Relaxed structures: Fd-3m Si(110) on R-3m SrCN2(01-12)

1 cell of Si(110) on 1 of SrCN2(01-12), with [1-10] along [2-1-10]; the film is strained by +2.9% and +1.9% in the plane and −1.1% along its normal. The learned potential PET-MAD placed the film on the substrate, for up to three pairs of terminations. DFT then relaxed up to 6 Å on each side of the interface, with the rest of the substrate held and the rest of the film rigid, and the same atoms of each slab alone.

The interface (C6H2N12Si24Sr6), relaxed in r2SCAN+rVV10:
50
Lattice="3.9522 0 0 0 5.533 0 0 0 53.76" pbc="T T F"
N 0.002 2.302 6.609
C 0.003 1.136 6.962
Sr 1.979 3.843 7.006
N 0.003 5.491 7.345
N 1.975 3.756 9.569
C 1.975 2.625 10.045
Sr 0.001 5.396 10.006
N 1.976 1.496 10.525
N 0 5.188 12.639
Sr 1.976 1.298 13.147
C 0 4.065 13.147
N 0 2.942 13.655
N 1.976 1.066 15.757
Sr 0 2.71 16.265
C 1.976 5.476 16.265
N 1.976 4.354 16.773
N 3.95 2.508 18.882
C 3.95 1.408 19.433
Sr 1.974 4.188 19.371
N 3.95 0.304 19.984
N 1.972 3.797 21.898
Sr 3.948 0.073 22.627
C 1.972 2.785 22.555
N 1.971 1.752 23.276
Si 3.947 3.701 25.05
Si 1.971 2.39 25.133
Si 1.971 0.804 26.888
Si 3.947 5.01 26.968
Si 1.971 2.253 28.798
Si 3.947 3.608 28.846
Si 1.971 0.847 30.727
Si 3.945 5.022 30.726
Si 1.969 2.256 32.626
Si 3.947 3.614 32.627
Si 1.971 0.847 34.527
Si 3.945 5.022 34.526
Si 1.969 2.256 36.427
Si 3.947 3.614 36.427
Si 1.971 0.847 38.327
Si 3.945 5.022 38.327
Si 1.969 2.256 40.227
Si 3.947 3.614 40.227
Si 1.975 0.848 42.122
Si 3.949 5.027 42.12
Si 1.976 2.27 44.01
Si 0.001 3.612 44.012
Si 1.982 0.832 45.87
Si 0.004 5.053 45.871
H 1.982 1.654 47.12
H 0.008 4.23 47.12

The strained slab of Fd-3m Si(110) alone (H2Si24), relaxed in r2SCAN+rVV10:
26
Lattice="3.9522 0 0 0 5.533 0 0 0 35.84" pbc="T T F"
Si 3.935 3.733 6.817
Si 1.959 2.641 7.455
Si 1.96 0.807 8.828
Si 3.936 5.034 8.79
Si 1.96 2.307 10.707
Si 3.936 3.662 10.707
Si 1.96 0.888 12.615
Si 3.935 5.063 12.615
Si 1.958 2.297 14.515
Si 3.936 3.655 14.516
Si 1.96 0.888 16.416
Si 3.935 5.063 16.415
Si 1.958 2.297 18.315
Si 3.936 3.655 18.316
Si 1.96 0.888 20.216
Si 3.935 5.063 20.215
Si 1.958 2.297 22.115
Si 3.936 3.655 22.116
Si 1.964 0.889 24.01
Si 3.939 5.068 24.008
Si 1.966 2.311 25.898
Si 3.942 3.653 25.9
Si 1.971 0.873 27.759
Si 3.946 5.094 27.759
H 1.971 1.695 29.009
H 3.95 4.271 29.008
